Relaxed structures from a DFT study of an O vacancy holding one H in amorphous InGaZnO4

They can include metastable forms and reference structures, such as a clean host or a free molecule. Learned potentials proposed many of the starting structures, and made any amorphous part.

A periodic cell (24 Ga, 1 H, 24 In, 95 O and 24 Zn atoms, charge -1), relaxed in HSE06:
168
Lattice="12.8387 0 0 0 12.8387 0 0 0 12.8387" pbc="T T T"
O 9.511 2.92 0.071
O 2.479 6.098 0.107
O 12.589 9.364 0.187
In 6.577 12.139 0.224
In 12.661 12.634 0.218
O 6.683 3.782 0.338
O 9.833 6.69 0.499
O 6.994 9.93 0.453
Zn 3.067 10.653 0.527
Zn 11.493 2.871 0.62
Ga 5.181 2.808 0.693
In 0.835 7.68 0.691
In 8.444 8.289 0.708
O 9.858 9.826 0.704
O 5.563 1.05 0.792
In 1.705 2.361 0.807
O 2.757 8.595 0.967
O 5.008 6.321 1.077
Zn 9.335 11.701 1.24
O 1.508 11.673 1.337
Zn 8.159 3.055 1.405
O 4.767 11.287 1.371
O 12.734 1.559 1.551
Ga 3.466 5.3 1.583
O 11.237 11.99 1.671
Zn 11.614 10.053 1.764
Zn 10.924 6.101 1.999
O 1.92 4.059 2.061
O 11.052 4.168 2.054
O 4.59 3.796 2.217
O 7.603 11.903 2.214
Zn 4.658 0.188 2.349
O 12.803 6.763 2.345
O 2.829 1.206 2.376
In 6.216 10.084 2.491
Zn 6.077 6.782 2.74
O 7.628 8.377 2.653
Ga 3.117 8.177 2.807
O 7.511 5.283 2.901
Zn 11.88 0.505 3.019
O 7.461 2.207 2.967
O 2.888 6.349 3.039
Ga 1.915 12.451 2.955
O 4.882 8.532 3.195
Ga 7.017 0.421 3.44
In 3.076 2.914 3.531
O 1.703 9.047 3.536
Ga 10.83 3.333 3.642
In 0.811 5.229 3.59
O 10.034 6.838 3.56
Zn 9.344 8.61 3.636
O 11.293 9.377 3.589
O 10.438 1.569 3.668
In 6.245 3.785 3.743
Zn 12.834 8.15 3.856
O 3.224 11.751 4.049
O 0.527 12.776 4.091
Ga 8.742 5.759 4.164
O 5.394 5.734 4.41
O 12.422 3.713 4.485
O 4.748 2.492 4.58
O 6.127 10.581 4.626
O 9.542 4.173 4.717
O 2.358 4.38 4.786
Zn 4.945 12.414 4.836
Zn 2.206 10.286 4.917
Ga 3.623 5.7 5.009
O 0.128 6.649 5.049
O 8.079 12.667 4.96
Zn 9.815 0.669 5.249
Zn 5.025 8.889 5.185
O 8.952 9.616 5.308
O 3.449 7.41 5.57
In 11.079 10.093 5.577
Ga 7.649 10.985 5.597
O 10.996 12.112 5.726
O 6.931 3.78 5.798
O 8.248 6.395 5.868
O 0.498 10.286 5.983
Ga 8.689 3.468 6.199
In 0.178 12.398 6.17
O 3.66 9.952 6.27
In 6.192 5.927 6.448
O 5.427 0.484 6.51
In 12.321 3.246 6.469
O 10.292 2.369 6.556
In 4.873 2.703 6.589
O 6.183 8.097 6.557
O 4.296 4.828 6.708
Zn 8.122 8.4 6.683
Ga 0.014 6.362 6.801
O 0.357 1.5 6.912
H 8.284 1.379 7.028
O 2.289 12.522 6.952
O 0.776 4.688 7.183
O 11.358 8.992 7.277
Zn 9.402 5.994 7.441
In 2.962 8.143 7.382
O 7.449 10.542 7.415
Ga 6.852 0.901 7.581
O 11.292 5.721 7.637
Ga 3.207 11.132 7.619
O 3.098 2.521 7.705
O 0.9 7.689 7.732
Ga 1.896 1.204 7.875
O 8.78 4.165 7.934
Ga 0.188 9.751 7.898
In 2.588 4.471 8.14
Zn 5.898 9.485 8.112
O 6.12 2.499 8.216
O 12.432 11.52 8.244
O 8.958 7.653 8.338
O 2.058 9.877 8.463
In 9.928 2.3 8.626
O 6.238 5.927 8.609
O 2.996 6.365 8.755
O 4.467 8.449 8.87
O 4.481 11.162 8.91
Zn 10.533 8.781 9.018
O 11.843 3.154 9.129
O 7.108 0.067 9.167
Ga 11.731 4.996 9.289
In 6.965 3.956 9.378
Ga 4.715 6.669 9.363
In 7.94 11.092 9.526
O 10.237 0.488 9.564
O 1.3 0.776 9.554
Ga 11.31 11.839 9.617
Ga 0.973 7.56 9.652
O 0.465 5.794 9.779
O 12.584 8.977 9.75
O 9.911 10.564 9.819
O 7.049 9.187 9.926
Zn 5.338 12.596 9.936
Zn 3.482 9.808 10.148
O 8.656 2.69 10.228
O 2.269 3.669 10.192
In 8.09 7.335 10.203
O 3.968 0.979 10.557
In 0.161 2.137 10.672
O 5.321 3.879 10.678
O 10.556 5.296 10.658
Ga 3.845 2.851 10.822
O 7.752 5.346 10.834
Ga 2.412 0.035 10.881
O 10.052 8.106 10.938
O 2.02 8.164 11.057
O 4.607 6.543 11.164
O 6.289 11.355 11.158
Zn 0.678 9.98 11.288
O 2.381 11.103 11.344
O 12.03 11.409 11.328
In 9.484 1.211 11.508
Zn 9.165 4.192 11.5
In 1.312 5.094 11.572
Ga 6.225 9.432 11.662
Ga 10.879 6.706 11.83
O 4.421 9.246 11.823
Zn 10.738 9.864 11.783
O 11.517 1.323 11.91
O 1.422 0.917 12.133
O 7.1 7.606 12.082
In 6.102 5.551 12.224
Ga 3.534 7.639 12.234
O 0.308 3.477 12.299
O 12.616 6.475 12.259
O 8.571 12.598 12.516
O 3.539 3.034 12.669

A periodic cell (24 Ga, 24 In, 96 O and 24 Zn atoms), relaxed in r2SCAN:
168
Lattice="12.8387 0 0 0 12.8387 0 0 0 12.8387" pbc="T T T"
O 9.44 2.908 0.061
O 2.46 6.08 0.16
O 12.582 9.367 0.176
In 6.523 12.207 0.235
In 12.655 12.661 0.225
O 6.735 3.881 0.255
O 9.779 6.633 0.501
O 7.011 9.978 0.464
Zn 2.975 10.625 0.532
O 9.899 9.823 0.626
O 5.482 1.097 0.688
Ga 5.256 2.88 0.663
Zn 11.381 2.853 0.676
In 0.801 7.659 0.677
In 8.481 8.319 0.697
In 1.662 2.419 0.787
O 2.731 8.594 0.966
Zn 9.364 11.678 1.038
O 4.974 6.381 1.174
O 4.694 11.252 1.296
O 1.455 11.668 1.361
O 12.659 1.621 1.585
Zn 8.33 3.59 1.593
Ga 3.456 5.289 1.627
O 11.197 12.009 1.628
Zn 11.614 10.072 1.754
Zn 10.85 6.06 2.038
O 7.753 12.13 1.984
Zn 4.419 0.181 2.118
O 1.928 4.067 2.061
O 10.518 4.106 2.102
O 4.584 3.749 2.243
O 2.714 1.243 2.329
O 12.718 6.74 2.338
In 6.119 10.044 2.42
O 7.628 8.293 2.622
Zn 6.072 6.789 2.823
Ga 3.088 8.178 2.802
O 7.494 2.367 2.935
O 7.479 5.184 2.867
Zn 11.738 0.531 3.021
Ga 1.794 12.49 2.978
O 2.849 6.347 3.09
O 4.846 8.488 3.192
Ga 7.389 0.556 3.307
O 1.694 9.07 3.55
O 5.631 0.207 3.564
In 3.022 2.893 3.576
In 0.787 5.28 3.62
Zn 9.329 8.54 3.648
O 11.246 9.373 3.558
O 10.004 6.752 3.651
O 10.312 1.522 3.766
Ga 10.647 3.297 3.751
Zn 12.807 8.192 3.831
In 6.15 3.684 3.88
O 3.11 11.922 4.136
O 0.386 12.791 4.08
Ga 8.664 5.683 4.195
O 12.304 3.797 4.397
O 5.388 5.677 4.433
O 6.275 10.352 4.443
O 4.566 2.43 4.814
O 9.283 4.048 4.814
O 2.306 4.391 4.818
O 8.19 12.645 4.815
Zn 2.212 10.341 4.905
Ga 3.592 5.695 5.032
Zn 4.522 0.166 5.096
O 0.13 6.734 5.056
Zn 5.074 8.967 5.196
O 8.988 9.578 5.332
Ga 7.686 10.973 5.362
Zn 9.806 0.737 5.506
O 3.634 7.401 5.646
In 11.103 10.099 5.585
O 10.963 12.11 5.841
O 8.133 6.394 5.853
O 0.518 10.306 5.986
O 6.707 3.745 6.051
O 3.66 9.979 6.238
In 0.164 12.424 6.186
Ga 8.505 3.232 6.308
In 12.391 3.308 6.424
In 6.083 6.07 6.51
O 10.487 2.505 6.569
Zn 8.173 8.329 6.595
O 6.243 8.286 6.669
O 5.357 0.692 6.826
O 4.244 4.903 6.794
Ga 12.789 6.47 6.812
O 0.413 1.534 6.868
In 4.916 2.789 6.887
O 2.365 12.573 6.939
O 8.301 1.472 7.052
O 0.766 4.798 7.149
O 7.246 11.147 7.165
O 11.403 8.944 7.27
Ga 7.016 0.164 7.423
Zn 9.367 5.952 7.384
In 3.036 8.194 7.413
Ga 3.245 11.158 7.606
O 3.028 2.583 7.75
O 11.254 5.78 7.65
O 0.95 7.74 7.722
Ga 1.887 1.215 7.907
O 8.694 4.194 7.936
Ga 0.231 9.737 7.905
In 2.532 4.558 8.182
Zn 6.02 9.717 8.19
O 8.971 7.664 8.276
O 12.492 11.514 8.252
In 9.886 2.17 8.544
O 2.12 9.919 8.502
O 6.285 6.058 8.679
O 4.58 11.159 8.848
O 2.976 6.459 8.859
O 4.57 8.505 8.923
Zn 10.544 8.771 8.998
O 11.812 3.134 9.155
O 7.131 0.15 9.267
Ga 11.694 4.975 9.272
O 5.22 3.263 9.357
In 7.103 4.082 9.359
Ga 4.723 6.737 9.443
O 10.207 0.418 9.603
O 1.236 0.749 9.565
Ga 1.022 7.527 9.643
Ga 11.384 11.837 9.638
O 0.448 5.774 9.76
O 12.623 8.96 9.758
O 7.166 9.398 9.948
O 10.012 10.535 9.879
Zn 5.327 12.648 9.876
In 8.057 7.41 10.122
Zn 3.543 9.839 10.146
O 8.637 2.722 10.189
O 2.243 3.678 10.184
In 8.119 11.392 10.155
O 3.905 0.927 10.479
Ga 3.871 2.803 10.589
O 10.509 5.278 10.639
In 0.127 2.167 10.675
Ga 2.363 0.012 10.885
O 7.718 5.4 10.887
O 10.038 8.073 10.918
O 1.994 8.099 11.124
O 4.603 6.338 11.22
O 6.104 11.402 11.227
Zn 0.726 9.954 11.276
O 12.144 11.43 11.33
O 2.419 11.076 11.361
In 9.47 1.274 11.51
Zn 9.146 4.197 11.509
In 1.307 5.095 11.57
Ga 6.208 9.491 11.663
Zn 10.849 9.805 11.731
Ga 10.84 6.669 11.82
O 4.437 9.128 11.786
O 11.497 1.326 11.936
O 7.104 7.703 12.043
O 8.564 12.37 12.103
O 1.442 0.951 12.156
Ga 3.518 7.569 12.249
O 0.261 3.501 12.34
O 12.571 6.43 12.272
O 3.755 3.193 12.432
In 6.231 5.778 12.432

A periodic cell (24 Ga, 1 H, 24 In, 95 O and 24 Zn atoms, charge +1), relaxed in r2SCAN:
168
Lattice="12.8387 0 0 0 12.8387 0 0 0 12.8387" pbc="T T T"
O 9.485 2.88 0.015
O 2.449 6.106 0.137
O 12.63 9.368 0.147
In 12.687 12.623 0.155
In 6.583 12.245 0.305
O 6.71 3.798 0.429
O 9.797 6.535 0.472
O 7.096 10.041 0.493
Zn 3.08 10.579 0.455
Zn 11.404 2.824 0.61
In 8.483 8.213 0.647
O 9.932 9.705 0.584
In 0.809 7.658 0.71
In 1.648 2.392 0.819
Ga 5.248 2.792 0.857
Zn 9.403 11.555 0.896
O 2.746 8.582 0.978
O 5.485 1.012 1.092
O 4.997 6.198 1.122
O 1.517 11.658 1.29
O 4.779 11.216 1.372
Zn 8.4 3.65 1.527
O 12.627 1.56 1.577
Ga 3.426 5.255 1.601
O 11.225 11.947 1.561
Zn 11.631 10.01 1.722
Zn 10.852 6.004 2.02
O 7.967 12.282 1.991
O 1.915 4.047 2.098
O 10.512 4.033 2.107
Zn 4.234 0.005 2.199
O 12.725 6.654 2.314
O 2.655 1.21 2.374
O 4.593 3.68 2.43
In 6.182 9.937 2.42
O 7.618 8.239 2.575
Zn 6.093 6.751 2.718
Ga 3.083 8.158 2.826
O 7.561 2.373 2.898
O 7.616 5.232 2.861
Ga 1.71 12.448 2.928
Zn 11.706 0.433 2.966
O 2.832 6.327 3.055
Ga 8.289 0.744 3.23
O 4.855 8.467 3.174
O 1.646 9.064 3.487
O 11.281 9.321 3.516
In 2.994 2.85 3.624
In 0.764 5.186 3.62
O 10.069 6.725 3.64
Zn 9.312 8.477 3.63
O 10.118 1.375 3.656
Ga 10.611 3.207 3.733
In 6.28 3.822 3.722
Zn 12.792 8.102 3.805
O 3.196 11.887 3.942
O 0.354 12.755 4.074
Ga 8.761 5.66 4.263
O 12.292 3.601 4.388
O 5.376 5.728 4.36
O 6.209 10.556 4.396
O 2.332 4.375 4.833
O 4.371 1.975 4.868
O 9.353 3.983 4.872
Zn 2.213 10.258 4.871
O 8.123 12.709 4.897
Ga 3.574 5.768 4.951
O 0.088 6.636 5.025
Zn 5.088 9.007 5.14
O 8.966 9.586 5.195
Zn 4.067 0.079 5.358
O 3.402 7.493 5.48
In 11.058 10.036 5.517
Ga 7.637 10.965 5.456
H 6.466 0.319 5.579
Zn 9.766 0.662 5.683
O 10.947 12.061 5.729
O 6.712 3.767 5.787
O 8.191 6.408 5.859
O 0.554 10.349 5.967
O 3.68 10.043 6.186
In 0.099 12.407 6.191
Ga 8.439 3.155 6.318
O 5.876 0.329 6.36
In 12.393 3.219 6.443
In 6.144 6.053 6.433
O 6.12 8.155 6.536
O 10.48 2.27 6.605
In 4.869 2.939 6.654
O 4.229 4.982 6.714
Zn 8.058 8.543 6.738
O 0.577 1.489 6.777
Ga 12.802 6.441 6.794
O 2.723 12.682 6.871
O 0.747 4.743 7.149
O 11.406 8.964 7.232
O 7.488 10.508 7.243
In 3.061 8.189 7.344
Zn 9.341 5.974 7.409
Ga 7.209 1.086 7.607
Ga 3.281 11.126 7.635
O 11.256 5.817 7.661
O 0.959 7.733 7.676
O 3.148 2.65 7.827
Ga 2.027 1.248 7.871
O 8.719 4.155 7.897
Ga 0.227 9.734 7.871
O 6.095 2.459 8.248
In 2.501 4.578 8.238
Zn 6.006 9.743 8.232
O 12.515 11.542 8.211
O 8.921 7.671 8.305
O 2.118 9.923 8.448
In 9.992 2.333 8.637
O 6.246 5.984 8.627
O 3.001 6.484 8.8
O 4.569 8.552 8.88
O 4.572 11.226 8.908
Zn 10.518 8.754 8.953
O 7.191 0.069 9.128
O 11.94 3.156 9.074
Ga 11.771 5.009 9.243
In 6.979 3.995 9.37
Ga 4.746 6.763 9.388
O 10.248 0.452 9.525
O 1.381 0.752 9.509
Ga 1.058 7.556 9.608
Ga 11.39 11.844 9.603
O 0.54 5.777 9.728
O 12.629 8.963 9.71
O 10.043 10.523 9.844
Zn 5.408 12.725 9.879
O 7.145 9.397 10.027
In 8.129 11.34 10.064
O 8.644 2.688 10.192
In 8.037 7.401 10.174
Zn 3.567 9.851 10.164
O 2.239 3.654 10.291
O 4.03 1.039 10.613
O 10.613 5.194 10.643
In 0.237 2.17 10.655
O 5.334 3.929 10.69
Ga 2.482 0.06 10.881
Ga 3.867 2.898 10.92
O 7.766 5.381 10.853
O 10.048 8.033 10.899
O 2.047 8.208 11.05
O 4.586 6.568 11.182
Zn 0.768 9.96 11.243
O 2.454 11.124 11.334
O 12.163 11.404 11.28
O 6.141 11.489 11.268
In 9.517 1.231 11.475
Zn 9.156 4.183 11.471
In 1.257 5.108 11.609
Ga 6.228 9.518 11.722
Zn 10.896 9.748 11.68
Ga 10.85 6.629 11.793
O 11.558 1.305 11.853
O 4.426 9.278 11.896
O 8.602 12.333 12.049
O 1.466 0.962 12.119
O 7.035 7.666 12.075
In 6.067 5.503 12.209
O 12.599 6.503 12.215
Ga 3.508 7.65 12.24
O 0.241 3.491 12.368
O 3.613 3.092 12.789

A periodic cell (24 Ga, 1 H, 24 In, 95 O and 24 Zn atoms, charge +1), relaxed in HSE06:
168
Lattice="12.8387 0 0 0 12.8387 0 0 0 12.8387" pbc="T T T"
O 2.459 6.103 0.111
O 12.633 9.353 0.157
In 12.688 12.63 0.162
In 6.583 12.246 0.329
O 6.704 3.795 0.428
O 9.825 6.581 0.476
O 7.085 10.053 0.51
Zn 3.067 10.58 0.463
Zn 11.406 2.829 0.607
O 9.923 9.726 0.583
In 0.809 7.648 0.712
In 8.492 8.23 0.657
In 1.65 2.393 0.819
Ga 5.251 2.784 0.86
Zn 9.41 11.581 0.889
O 2.737 8.568 0.966
O 5.484 1.005 1.097
O 5.004 6.166 1.107
O 1.511 11.678 1.303
O 4.77 11.21 1.381
Zn 8.396 3.629 1.515
O 12.633 1.567 1.573
Ga 3.424 5.256 1.586
O 11.235 11.95 1.558
Zn 11.623 10.013 1.728
Zn 10.842 6 2.031
O 7.982 12.313 1.98
O 1.93 4.047 2.084
O 10.503 4.025 2.113
Zn 4.225 0.002 2.203
O 12.733 6.644 2.312
O 2.648 1.224 2.379
O 4.609 3.664 2.436
In 6.16 9.914 2.412
O 7.619 8.238 2.563
Zn 6.09 6.733 2.708
Ga 3.079 8.148 2.816
O 7.561 2.372 2.902
O 7.616 5.229 2.879
Ga 1.7 12.474 2.938
Zn 11.707 0.441 2.959
O 2.833 6.323 3.038
Ga 8.292 0.748 3.239
O 4.848 8.454 3.162
O 1.656 9.055 3.492
O 11.292 9.314 3.533
In 3.011 2.859 3.614
In 0.769 5.181 3.607
O 10.057 6.713 3.65
Zn 9.301 8.462 3.645
O 10.117 1.376 3.662
Ga 10.603 3.205 3.738
In 6.288 3.823 3.716
Zn 12.804 8.088 3.815
O 3.182 11.91 3.948
O 0.343 12.762 4.082
Ga 8.761 5.644 4.279
O 12.291 3.602 4.373
O 5.367 5.715 4.352
O 6.217 10.533 4.372
O 2.324 4.375 4.805
O 4.34 1.982 4.89
O 9.349 3.965 4.883
Ga 3.57 5.762 4.946
Zn 2.209 10.265 4.872
O 8.119 12.699 4.894
O 0.089 6.609 5.026
Zn 5.085 8.996 5.137
O 8.967 9.581 5.197
Zn 4.056 0.092 5.377
Ga 7.63 10.95 5.439
O 3.385 7.48 5.48
In 11.045 10.042 5.513
H 6.492 0.309 5.579
Zn 9.761 0.665 5.696
O 10.935 12.055 5.745
O 6.699 3.758 5.773
O 8.188 6.382 5.871
O 0.556 10.374 5.976
O 3.676 10.031 6.187
In 0.073 12.409 6.196
O 5.894 0.331 6.348
Ga 8.416 3.158 6.325
In 12.428 3.188 6.402
In 6.135 6.033 6.417
O 6.114 8.115 6.507
O 10.533 2.264 6.616
In 4.859 2.949 6.654
O 4.214 4.97 6.688
Zn 8.031 8.534 6.744
O 0.604 1.47 6.769
Ga 12.809 6.417 6.795
O 2.766 12.682 6.913
O 0.731 4.712 7.164
O 11.404 9.004 7.233
O 7.456 10.484 7.214
In 3.057 8.173 7.338
Zn 9.341 5.978 7.426
Ga 7.193 1.079 7.609
Ga 3.286 11.103 7.64
O 11.262 5.842 7.681
O 0.956 7.72 7.67
O 3.144 2.656 7.828
Ga 2.039 1.243 7.884
O 8.722 4.149 7.893
Ga 0.225 9.753 7.87
O 6.099 2.471 8.229
In 2.496 4.571 8.237
O 12.515 11.557 8.225
O 8.904 7.675 8.326
Zn 5.999 9.762 8.26
O 2.115 9.906 8.436
In 10.009 2.346 8.624
O 6.208 5.927 8.587
O 3.009 6.466 8.777
O 4.569 8.533 8.857
Zn 10.504 8.783 8.942
O 4.564 11.203 8.925
O 7.182 0.049 9.118
O 11.93 3.165 9.126
Ga 11.778 5.016 9.247
In 6.974 3.998 9.36
Ga 4.749 6.747 9.367
O 10.272 0.482 9.532
O 1.381 0.778 9.524
Ga 1.048 7.567 9.595
Ga 11.384 11.855 9.611
O 0.542 5.788 9.734
O 12.635 8.976 9.704
O 10.026 10.551 9.848
Zn 5.4 12.705 9.895
O 7.152 9.418 10.047
In 8.123 11.361 10.108
O 8.654 2.696 10.17
In 8.069 7.433 10.211
Zn 3.549 9.823 10.166
O 2.265 3.677 10.292
O 4.021 1.037 10.613
O 10.615 5.231 10.641
In 0.22 2.162 10.67
O 5.353 3.906 10.701
O 7.751 5.405 10.835
Ga 2.472 0.066 10.89
Ga 3.872 2.896 10.924
O 10.068 8.051 10.901
O 2.066 8.214 11.016
O 4.613 6.578 11.166
Zn 0.761 9.965 11.244
O 2.447 11.13 11.337
O 12.155 11.411 11.29
O 6.155 11.502 11.296
Zn 9.159 4.202 11.431
In 9.525 1.256 11.463
In 1.263 5.105 11.597
Ga 6.229 9.523 11.736
Zn 10.896 9.763 11.687
Ga 10.87 6.65 11.798
O 11.555 1.302 11.868
O 4.432 9.269 11.891
O 8.605 12.373 12.047
O 1.459 0.964 12.127
O 7.062 7.688 12.085
In 6.061 5.483 12.192
O 12.617 6.503 12.211
Ga 3.506 7.644 12.215
O 0.259 3.491 12.358
O 9.494 2.906 12.826
O 3.62 3.077 12.792

A periodic cell (24 Ga, 1 H, 24 In, 95 O and 24 Zn atoms, charge +1), relaxed in r2SCAN:
168
Lattice="12.8387 0 0 0 12.8387 0 0 0 12.8387" pbc="T T T"
O 9.517 3.002 0.075
O 2.438 6.104 0.131
O 12.625 9.37 0.118
O 6.584 3.719 0.21
In 12.693 12.648 0.161
O 9.804 6.523 0.435
In 6.573 12.211 0.39
Zn 3.096 10.585 0.489
Zn 11.516 2.881 0.566
O 9.936 9.667 0.59
O 7.11 9.992 0.555
In 0.803 7.66 0.686
In 8.478 8.174 0.681
In 1.677 2.397 0.797
Ga 5.183 2.733 0.829
Zn 9.412 11.515 0.918
O 2.729 8.579 1.004
O 5.387 0.954 1.062
O 4.988 6.192 1.093
Zn 8.204 3.66 1.335
O 1.527 11.643 1.305
O 4.796 11.164 1.452
O 11.237 11.915 1.535
O 12.711 1.514 1.566
Ga 3.432 5.239 1.596
Zn 11.651 9.992 1.728
Zn 10.972 6.075 1.936
O 11.202 4.154 2.04
O 7.994 12.234 2.043
O 1.949 4.047 2.108
Zn 4.236 12.792 2.288
O 2.666 1.215 2.373
O 4.61 3.658 2.406
O 12.818 6.732 2.353
In 6.227 9.924 2.507
O 7.472 2.337 2.599
O 7.61 8.201 2.619
O 7.621 5.162 2.666
Zn 6.086 6.722 2.683
Ga 3.121 8.157 2.82
Zn 11.702 0.39 2.944
Ga 1.683 12.491 2.921
Ga 8.421 0.865 3.045
O 2.939 6.317 3.099
O 4.89 8.436 3.223
O 10.165 1.478 3.284
Ga 10.846 3.197 3.543
O 10.055 6.791 3.512
O 11.365 9.369 3.541
In 3.026 2.822 3.646
In 0.753 5.132 3.605
O 1.745 8.999 3.641
In 6.343 3.722 3.681
Zn 9.329 8.535 3.684
Zn 12.83 8.12 3.861
Ga 8.776 5.662 4.032
O 3.157 11.911 3.96
O 0.318 12.732 4.077
O 5.521 5.617 4.337
O 6.049 10.658 4.448
O 12.425 3.503 4.46
O 9.54 4.043 4.532
O 7.909 0.238 4.8
O 4.442 1.884 4.805
O 2.395 4.369 4.848
Ga 3.697 5.68 4.875
Zn 2.169 10.363 4.899
O 0.164 6.6 5.033
H 7.337 0.973 5.112
Zn 5.085 8.998 5.191
O 9.026 9.593 5.207
Zn 4.114 0.028 5.391
O 7.029 3.007 5.53
In 11.004 10.154 5.516
O 3.819 7.289 5.716
O 10.799 12.228 5.731
O 8.12 5.811 5.801
Ga 6.888 11.549 5.769
O 0.487 10.44 5.97
Ga 8.67 3.624 6.121
O 3.621 9.967 6.224
In 12.829 12.49 6.187
Zn 9.415 0.455 6.419
O 5.829 0.093 6.503
In 12.306 3.232 6.517
In 6.078 6.23 6.451
O 6.322 8.271 6.508
O 10.274 2.428 6.558
In 5.104 2.711 6.607
O 4.5 4.751 6.655
O 0.544 1.525 6.824
Ga 0.036 6.361 6.798
Zn 8.149 8.912 6.76
O 2.669 12.624 6.838
O 0.8 4.685 7.194
O 11.367 9.085 7.262
O 7.375 10.691 7.324
Zn 9.332 6.094 7.387
In 2.991 8.159 7.367
O 11.256 5.754 7.565
Ga 7.28 0.785 7.744
O 0.918 7.731 7.69
Ga 3.249 11.106 7.657
Ga 2.047 1.217 7.84
O 3.3 2.508 7.758
O 8.728 4.207 7.906
Ga 0.177 9.829 7.867
In 2.678 4.451 8.074
O 6.364 2.37 8.181
O 8.892 7.761 8.236
O 12.442 11.622 8.215
Zn 5.974 9.74 8.329
O 2.046 9.932 8.457
In 9.899 2.368 8.637
O 6.308 6.086 8.635
O 3.066 6.361 8.665
O 4.524 8.524 8.875
O 11.891 3.154 9.018
Zn 10.49 8.817 8.964
O 4.509 11.195 8.968
Ga 11.752 5.007 9.199
In 6.985 3.998 9.33
O 7.149 0.065 9.409
Ga 4.727 6.723 9.37
O 1.392 0.747 9.486
O 10.258 0.528 9.584
Ga 0.928 7.619 9.626
Ga 11.354 11.895 9.642
O 0.464 5.845 9.725
O 12.573 9.045 9.737
O 10.013 10.565 9.905
Zn 5.351 12.648 10.001
In 7.992 7.394 10.123
O 7.11 9.381 10.057
O 8.631 2.734 10.245
O 2.222 3.646 10.178
Zn 3.526 9.805 10.192
In 8.098 11.316 10.241
O 5.226 4.004 10.473
O 4.012 1.039 10.631
In 0.236 2.172 10.607
O 10.583 5.227 10.58
Ga 3.838 2.906 10.849
O 7.738 5.388 10.831
Ga 2.466 0.054 10.875
O 10.02 8.035 10.853
O 2.034 8.196 11.014
O 4.537 6.572 11.162
Zn 0.758 10.02 11.259
O 12.152 11.453 11.294
O 2.452 11.12 11.352
O 6.103 11.409 11.383
In 9.503 1.29 11.529
Zn 9.162 4.243 11.473
In 1.294 5.128 11.527
Ga 10.847 6.643 11.748
Zn 10.897 9.74 11.689
Ga 6.205 9.462 11.797
O 11.546 1.389 11.884
O 4.395 9.254 11.932
O 1.452 0.961 12.095
In 6.017 5.508 12.148
O 7.026 7.646 12.084
O 8.592 12.386 12.132
O 12.582 6.479 12.223
O 0.324 3.499 12.295
Ga 3.482 7.635 12.252
O 3.59 3.12 12.726
